Relaxed structures from a DFT study of an ordered monolayer of the alkyne C12H5F17 (R-C≡CH → RCC* + ½ H2, R = 1H,1H,2H,2H-perfluorodecyl) on bare Mo(110)

They can include metastable forms, forms that only their symmetry keeps from distorting, and reference structures, such as a clean host or a free molecule. Many lattices were held, and may come from another functional. Learned potentials proposed many of the starting structures, and made any amorphous part.

A slab (12 C, 17 F, 4 H and 16 Mo atoms), relaxed in rev-vdW-DF2 with the first 8 atoms held:
49
Lattice="-5.4456 0 0 -0.9076 -5.1342 0 0 0 42" pbc="T T F"
Mo -5.446 -3.851 1
Mo -2.723 -3.851 1
Mo -3.63 -1.284 1
Mo -0.908 -1.284 1
Mo -4.538 -2.567 3.223
Mo -1.815 -2.567 3.223
Mo -2.723 0 3.223
Mo 0 0 3.223
Mo -5.441 -3.869 5.437
Mo -2.715 -3.832 5.449
Mo -3.63 -1.281 5.465
Mo -0.911 -1.284 5.491
Mo -4.535 -2.555 7.62
Mo -1.806 -2.593 7.645
Mo -0.924 -5.079 7.691
Mo -2.699 -0.015 7.653
C -4.201 -0.888 8.981
C -3.075 -1.687 9.21
H -1.769 -3.061 10.216
C -2.531 -2.293 10.483
H -3.353 -2.845 10.973
H -1.112 -0.702 10.984
C -1.89 -1.313 11.477
H -2.644 -0.641 11.916
F -5.64 -2.88 12.041
C -1.237 -2.132 12.577
F -2.15 -3.036 13.086
F -5.013 -0.622 13.315
C -0.661 -1.315 13.776
F -1.611 -0.415 14.167
F -4.87 -3.178 14.596
C -5.697 -2.177 15.024
F -1.387 -2.726 15.545
F -3.797 -0.897 15.689
C -4.971 -1.389 16.175
F -0.323 -0.346 16.551
F -3.88 -3.319 17.059
C -4.658 -2.265 17.446
F -5.832 -2.743 17.95
F -2.753 -0.978 18.114
C -3.917 -1.498 18.601
F -4.715 -0.474 19.025
F -2.711 -3.381 19.456
C -3.564 -2.389 19.843
F -4.704 -2.953 20.34
F -1.735 -1.028 20.626
C -2.877 -1.626 21.026
F -3.702 -0.694 21.55
F -2.577 -2.528 21.99

A slab (12 C, 17 F, 4 H and 16 Mo atoms), relaxed in rev-vdW-DF2 with the first 8 atoms held:
49
Lattice="5.4456 0 0 -1.8152 5.1342 0 0 0 42" pbc="T T F"
Mo 0.908 1.284 1
Mo 3.63 1.284 1
Mo 0 3.851 1
Mo 2.723 3.851 1
Mo 0 0 3.223
Mo 2.723 0 3.223
Mo -0.908 2.567 3.223
Mo 1.815 2.567 3.223
Mo 2.718 3.855 5.406
Mo 0.909 1.284 5.457
Mo 3.635 1.281 5.492
Mo 0.004 3.846 5.491
Mo 1.838 2.578 7.644
Mo 4.511 2.59 7.627
Mo 3.626 5.113 7.648
Mo 0.943 5.107 7.698
C 1.468 0.886 8.979
C 0.35 1.696 9.183
H 4.308 2.901 10.161
C -0.285 2.24 10.444
H 4.051 0.402 10.848
H 0.439 2.896 10.955
C 4.64 1.157 11.4
F 2.613 2.325 11.802
H 0.031 0.645 11.903
C 3.738 1.801 12.433
F 0.629 5.029 12.925
F 4.373 2.868 13.028
C 3.232 0.829 13.548
F 4.313 0.189 14.092
F 1.362 2.143 14.127
C 2.427 1.506 14.707
F 3.22 2.441 15.298
F -0.485 4.581 15.271
C 1.806 0.587 15.844
F 0.752 1.297 16.351
F 1.873 4.469 16.601
C 2.72 0.184 17.058
F 3.315 1.291 17.577
F -0.535 3.522 17.713
C 0.121 4.603 18.225
F 1.017 0.336 18.744
F 1.897 3.173 18.953
C 1.022 4.114 19.411
F 3.544 0.033 19.912
F -0.539 2.453 20.201
C 0.236 3.479 20.609
F -0.541 4.397 21.224
F 1.14 3.011 21.502

A slab (12 C, 17 F, 4 H and 16 Mo atoms), relaxed in rev-vdW-DF2 with the first 8 atoms held:
49
Lattice="-5.4456 0 0 -0.9076 -5.1342 0 0 0 42" pbc="T T F"
Mo -5.446 -3.851 1
Mo -2.723 -3.851 1
Mo -3.63 -1.284 1
Mo -0.908 -1.284 1
Mo -4.538 -2.567 3.223
Mo -1.815 -2.567 3.223
Mo -2.723 0 3.223
Mo 0 0 3.223
Mo -2.728 -3.869 5.446
Mo -5.446 -3.83 5.433
Mo -3.624 -1.284 5.489
Mo -0.906 -1.287 5.461
Mo -3.635 -5.105 7.643
Mo -1.833 -2.551 7.647
Mo -5.444 -0.01 7.614
Mo -4.515 -2.621 7.688
C -0.328 -1.678 8.979
C -1.458 -0.886 9.193
H -3.684 -4.605 10.122
C -2.038 -0.252 10.431
H -2.138 -4.836 10.947
H -3.522 -1.794 10.879
C -2.747 -1.205 11.401
F -5.303 -4.694 11.882
H -2.031 -1.897 11.873
C -3.415 -0.358 12.466
F -3.397 -4.63 13.021
F -5.189 -1.793 13.095
C -4.092 -1.153 13.621
F -3.21 -2.1 14.056
F -0.788 -4.399 14.385
C -4.534 -0.279 14.847
F -4.317 -4.881 15.407
F -1.028 -1.533 15.434
C -5.316 -1.051 15.967
F -4.548 -2.101 16.381
F -1.906 -4.247 16.789
C -0.231 -0.161 17.214
F -5.429 -4.809 17.751
F -2.17 -1.417 17.826
C -1.011 -0.918 18.346
F -5.687 -1.958 18.786
F -3.094 -4.136 19.173
C -1.38 -0.025 19.581
F -1.149 -4.636 20.12
F -3.276 -1.335 20.289
C -2.13 -0.775 20.732
F -1.35 -1.737 21.271
F -3.342 -5.007 21.693

A slab (12 C, 17 F, 4 H and 20 Mo atoms), relaxed in rev-vdW-DF2 with the first 10 atoms held:
53
Lattice="-6.3532 2.5671 0 -0.9076 -5.1342 0 0 0 42" pbc="T T F"
Mo -2.723 -3.851 1
Mo -6.353 -1.284 1
Mo -3.63 -1.284 1
Mo -0.908 -1.284 1
Mo -4.538 1.284 1
Mo -4.538 -2.567 3.223
Mo -1.815 -2.567 3.223
Mo -5.446 0 3.223
Mo -2.723 0 3.223
Mo 0 0 3.223
Mo -6.362 -1.304 5.43
Mo -3.623 -1.254 5.434
Mo -2.728 -3.837 5.467
Mo -0.905 -1.294 5.473
Mo -4.537 1.282 5.456
Mo -4.526 -2.564 7.604
Mo -1.818 -2.574 7.613
Mo -7.246 -2.52 7.648
Mo -5.484 0.034 7.631
Mo -2.683 -0.076 7.696
C -3.975 0.884 8.925
C -5.061 1.716 9.228
H -1.017 -1.417 10.45
H -6.61 -1.867 10.549
C -5.451 2.193 10.624
C -0.3 -1.12 11.237
H -5.483 -3.018 11.29
F -2.446 -4.243 11.505
H -6.335 0.538 11.772
F -3.119 -1.304 12.02
C -1.027 -0.2 12.196
C -2.211 -0.873 12.957
F -1.052 -4.832 13.13
F -3.477 1.113 13.324
F -1.707 -1.964 13.612
F -5.108 -0.965 13.842
C -2.958 0.036 13.996
C -4.143 -0.66 14.762
F -2.051 0.479 14.908
F -3.693 -1.814 15.335
F -5.231 1.385 15.325
F -6.91 -0.875 15.77
C -4.783 0.227 15.895
C -5.976 -0.446 16.666
F -3.816 0.521 16.811
F -0.922 -1.033 17.008
F -5.489 -1.524 17.352
C -6.692 0.504 17.689
F -2.434 -3.245 17.755
C -1.466 -2.733 18.545
F -5.771 1.01 18.559
F -0.971 -3.714 19.329
F -2.013 -1.78 19.336

A slab (12 C, 17 F, 4 H and 20 Mo atoms), relaxed in rev-vdW-DF2 with the first 10 atoms held:
53
Lattice="-6.3532 2.5671 0 -0.9076 -5.1342 0 0 0 42" pbc="T T F"
Mo -2.723 -3.851 1
Mo -6.353 -1.284 1
Mo -3.63 -1.284 1
Mo -0.908 -1.284 1
Mo -4.538 1.284 1
Mo -4.538 -2.567 3.223
Mo -1.815 -2.567 3.223
Mo -5.446 0 3.223
Mo -2.723 0 3.223
Mo 0 0 3.223
Mo -0.919 -1.307 5.431
Mo -4.53 1.314 5.433
Mo -2.718 -3.864 5.475
Mo -6.354 -1.284 5.454
Mo -3.633 -1.27 5.468
Mo -0.947 -5.099 7.628
Mo -5.431 0.005 7.598
Mo -2.725 -0.004 7.618
Mo -4.495 -2.641 7.686
Mo -1.799 -2.517 7.667
C -5.787 -1.676 8.906
C -6.878 -0.862 9.228
C -0.956 -3.017 10.628
H -1.802 -2.307 10.564
H -5.459 0.725 10.769
H -1.353 -3.9 11.164
C -6.175 0.216 11.44
F -4.926 -1.835 11.561
H -6.588 0.977 12.12
F -3.323 0.304 12.156
C -5.429 -0.781 12.304
C -4.234 -0.144 13.084
F -6.3 -1.334 13.225
F -2.969 -2.139 13.387
F -4.722 0.935 13.77
F -1.337 -0.075 13.977
C -3.488 -1.084 14.094
C -2.306 -0.406 14.883
F -4.394 -1.555 14.994
F -1.21 -2.457 15.394
F -2.76 0.731 15.483
F -5.892 2.355 15.912
C -1.667 -1.319 15.995
C -0.48 -0.659 16.791
F -2.633 -1.644 16.901
F -5.571 -0.099 17.116
F -1.881 -4.729 17.493
F -4.898 -3.083 17.848
C -6.126 0.943 17.804
C -4.974 1.587 18.646
F -0.693 -2.111 18.685
F -6.34 -2.537 19.417
F -4.459 0.628 19.451

A slab (12 C, 17 F, 4 H and 20 Mo atoms), relaxed in rev-vdW-DF2 with the first 10 atoms held:
53
Lattice="-6.3532 2.5671 0 -0.9076 -5.1342 0 0 0 42" pbc="T T F"
Mo -2.723 -3.851 1
Mo -6.353 -1.284 1
Mo -3.63 -1.284 1
Mo -0.908 -1.284 1
Mo -4.538 1.284 1
Mo -4.538 -2.567 3.223
Mo -1.815 -2.567 3.223
Mo -5.446 0 3.223
Mo -2.723 0 3.223
Mo 0 0 3.223
Mo -3.638 -1.312 5.435
Mo -0.895 -1.261 5.428
Mo -2.724 -3.851 5.453
Mo -6.356 -1.27 5.471
Mo -4.534 1.271 5.468
Mo -1.774 -2.597 7.62
Mo -5.444 0.008 7.617
Mo -2.731 -0.005 7.605
Mo -4.585 -2.488 7.689
Mo -0.019 -0.047 7.661
C -3.282 -3.449 8.903
C -2.192 -4.266 9.239
C -1.741 -4.529 10.674
H -7.038 -1.652 10.768
H -0.835 -0.482 10.874
F -3.677 0.156 11.192
H -2.906 -2.809 11.345
C -2.561 -3.78 11.738
C -2.857 0.573 12.226
F -5.136 -2.652 12.516
H -1.94 -3.578 12.623
F -2.438 -0.579 12.872
F -5.828 0.331 12.985
C -3.72 1.416 13.22
C -4.915 0.699 13.939
F -3.775 -3.24 14.177
F -7.097 -2.467 14.364
F -4.45 -0.419 14.564
F -1.353 -2.19 14.93
C -5.649 1.59 15.014
C -0.433 -1.712 15.816
F -5.642 -3.1 15.919
F -1.71 0.274 16.209
F -6.232 -0.194 16.491
F -3.276 -1.93 16.767
C -1.172 -0.799 16.864
C -2.328 -1.506 17.649
F -0.257 -0.353 17.773
F -3.615 0.475 18.131
F -1.824 -2.587 18.316
C -3.055 -0.611 18.709
F -4.036 -1.35 19.277
F -2.204 -0.204 19.674

A slab (20 Mo atoms), relaxed in rev-vdW-DF2 with the first 10 atoms held:
20
Lattice="-6.3532 2.5671 0 -0.9076 -5.1342 0 0 0 42" pbc="T T F"
Mo -2.723 -3.851 1
Mo -6.353 -1.284 1
Mo -3.63 -1.284 1
Mo -0.908 -1.284 1
Mo -4.538 1.284 1
Mo -4.538 -2.567 3.223
Mo -1.815 -2.567 3.223
Mo -5.446 0 3.223
Mo -2.723 0 3.223
Mo 0 0 3.223
Mo -2.723 -3.851 5.455
Mo -6.354 -1.284 5.455
Mo -3.63 -1.283 5.455
Mo -0.908 -1.284 5.454
Mo -4.538 1.284 5.454
Mo -4.539 -2.567 7.589
Mo -1.815 -2.568 7.589
Mo -5.446 0 7.59
Mo -2.724 0 7.59
Mo -6.352 2.566 7.59

A slab (12 C, 17 F, 4 H and 24 Mo atoms), relaxed in rev-vdW-DF2 with the first 12 atoms held:
57
Lattice="5.4456 0 0 -2.7228 7.7012 0 0 0 42" pbc="T T F"
Mo 0.908 1.284 1
Mo 3.63 1.284 1
Mo 0 3.851 1
Mo 2.723 3.851 1
Mo -0.908 6.418 1
Mo 1.815 6.418 1
Mo 0 0 3.223
Mo 2.723 0 3.223
Mo -0.908 2.567 3.223
Mo 1.815 2.567 3.223
Mo -1.815 5.134 3.223
Mo 0.908 5.134 3.223
Mo 3.605 1.27 5.444
Mo 1.834 6.439 5.423
Mo 0.891 1.288 5.474
Mo 0.002 3.845 5.463
Mo 2.725 3.848 5.489
Mo -0.896 6.41 5.469
Mo 2.726 0.025 7.591
Mo 0.916 5.129 7.621
Mo 3.616 5.162 7.641
Mo 2.726 7.687 7.585
Mo 1.844 2.51 7.716
Mo 4.518 2.567 7.664
C 0.559 3.474 8.962
C -0.568 4.272 9.215
H -0.007 6.575 10.245
H 3.281 4.979 10.476
C -1.094 4.719 10.575
C -0.314 5.939 11.098
H -1.04 3.879 11.289
F -2.304 7.23 11.378
F 2.889 0.995 11.469
H 0.603 5.637 11.627
C -1.151 6.79 12.023
F 0.76 2.171 12.367
C 2.313 0.359 12.541
F -1.561 6.052 13.114
C 1.416 1.404 13.297
F 0.591 7.64 13.373
F 3.305 2.825 13.554
F 1.382 4.547 13.765
F 0.495 0.741 14.047
C 2.219 2.361 14.241
C 1.385 3.594 14.749
F 0.105 3.197 14.978
F 2.641 1.647 15.326
F 2.173 6.532 15.521
F 3.295 4.243 16.033
F 0.123 5.809 15.978
C 1.933 4.232 16.075
C 1.443 5.702 16.314
F 1.531 3.454 17.123
C 1.599 6.205 17.785
F 1.359 7.536 17.815
F 2.857 5.979 18.23
F 0.722 5.593 18.608

A slab (24 Mo atoms), relaxed in rev-vdW-DF2 with the first 12 atoms held:
24
Lattice="5.4456 0 0 -2.7228 7.7012 0 0 0 42" pbc="T T F"
Mo 0.908 1.284 1
Mo 3.63 1.284 1
Mo 0 3.851 1
Mo 2.723 3.851 1
Mo -0.908 6.418 1
Mo 1.815 6.418 1
Mo 0 0 3.223
Mo 2.723 0 3.223
Mo -0.908 2.567 3.223
Mo 1.815 2.567 3.223
Mo -1.815 5.134 3.223
Mo 0.908 5.134 3.223
Mo 0.909 1.284 5.462
Mo 3.631 1.284 5.461
Mo 0 3.851 5.461
Mo 2.723 3.852 5.461
Mo -0.907 6.418 5.461
Mo 1.817 6.42 5.461
Mo 0.001 0 7.597
Mo 2.721 -0.001 7.599
Mo 1.816 2.566 7.598
Mo 4.536 2.567 7.598
Mo -1.815 5.132 7.599
Mo 0.906 5.135 7.596

A slab (12 C, 17 F, 4 H and 24 Mo atoms), relaxed in rev-vdW-DF2 with the first 12 atoms held:
57
Lattice="-4.538 5.1342 0 -3.6304 -5.1342 0 0 0 42" pbc="T T F"
Mo -2.723 -3.851 1
Mo -6.353 -1.284 1
Mo -3.63 -1.284 1
Mo -0.908 -1.284 1
Mo -4.538 1.284 1
Mo -1.815 1.284 1
Mo -4.538 -2.567 3.223
Mo -1.815 -2.567 3.223
Mo -5.446 0 3.223
Mo -2.723 0 3.223
Mo 0 0 3.223
Mo -3.63 2.567 3.223
Mo -4.541 1.286 5.397
Mo -6.347 -1.286 5.456
Mo -3.634 -1.278 5.474
Mo -7.251 1.283 5.48
Mo -1.829 1.286 5.468
Mo -5.441 3.845 5.475
Mo -1.829 -2.548 7.617
Mo -5.447 0.039 7.628
Mo -2.721 -0.025 7.603
Mo -0.02 -0.006 7.647
Mo -3.646 2.52 7.622
Mo -4.472 -2.596 7.703
C -5.789 -1.693 8.938
C -6.914 -0.904 9.183
H -3.511 -4.609 10.301
H -5.236 3.002 10.436
C -7.501 -0.418 10.502
F -2.207 -0.054 10.8
H -6.679 -0.142 11.188
C -4.829 3.714 11.181
F -3.183 -2.322 11.764
C -1.458 -0.677 11.795
H -4.317 3.126 11.958
C -2.449 -1.55 12.628
F -1.002 0.332 12.623
F -3.932 0.319 12.812
F -5.581 -1.685 13.14
F -1.719 -2.385 13.434
C -3.426 -0.727 13.537
C -4.634 -1.541 14.121
F -4.205 -2.774 14.504
F -2.71 -0.234 14.589
F -3.967 4.45 14.787
F -5.318 0.513 15.149
C -5.289 -0.834 15.365
F -3.206 2.481 15.478
C -6.753 -1.304 15.667
F -4.514 -1.096 16.459
F -5.725 3.135 16.732
F -1.109 0.204 16.788
C -7.218 -0.979 17.13
C -5.14 4.206 17.319
F -6.725 0.239 17.507
F -3.092 3.199 17.964
F -0.885 -0.947 18.639

A slab (12 C, 17 F, 4 H and 24 Mo atoms), relaxed in rev-vdW-DF2 with the first 12 atoms held:
57
Lattice="0 7.7012 0 -5.4456 0 0 0 0 42" pbc="T T F"
Mo -4.538 1.284 1
Mo -1.815 1.284 1
Mo -2.723 3.851 1
Mo 0 3.851 1
Mo -3.63 6.418 1
Mo -0.908 6.418 1
Mo -2.723 0 3.223
Mo 0 0 3.223
Mo -3.63 2.567 3.223
Mo -0.908 2.567 3.223
Mo -4.538 5.134 3.223
Mo -1.815 5.134 3.223
Mo -4.526 1.303 5.431
Mo -2.741 3.835 5.439
Mo -1.802 1.284 5.476
Mo -0.018 3.85 5.478
Mo -3.63 6.416 5.495
Mo -0.908 6.414 5.46
Mo -2.744 0.03 7.643
Mo 0 0.004 7.63
Mo -3.62 2.564 7.596
Mo -0.907 2.585 7.606
Mo -4.507 5.085 7.712
Mo -1.835 5.129 7.655
C -0.345 6.033 8.969
C -1.475 6.819 9.211
H -0.674 1.265 10.392
H -3.06 7.683 10.383
C -2.042 7.277 10.546
C -1.156 0.659 11.185
H -2.159 6.409 11.217
F -2.968 2.203 11.287
F -0.553 3.465 11.662
H -0.353 0.216 11.794
C -1.971 1.6 12.043
C -1.114 2.738 12.684
F -2.86 4.345 12.893
F -2.611 0.903 13.051
F -0.576 5.681 13.258
F -0.105 2.144 13.393
C -1.88 3.728 13.626
C -0.988 4.854 14.27
F -2.465 3.009 14.625
F -2.851 6.247 14.791
F -5.335 4.295 14.852
F -0.342 7.624 14.98
C -1.733 5.707 15.362
C -0.868 6.863 15.984
F -2.641 0.75 16.242
F -2.107 4.882 16.382
F -0.171 1.994 16.71
F -5.289 6.299 16.691
C -1.66 0.114 16.945
C -0.793 1.224 17.63
F -2.235 7.078 17.94
F -5.311 0.683 18.449
F -1.615 2.008 18.364
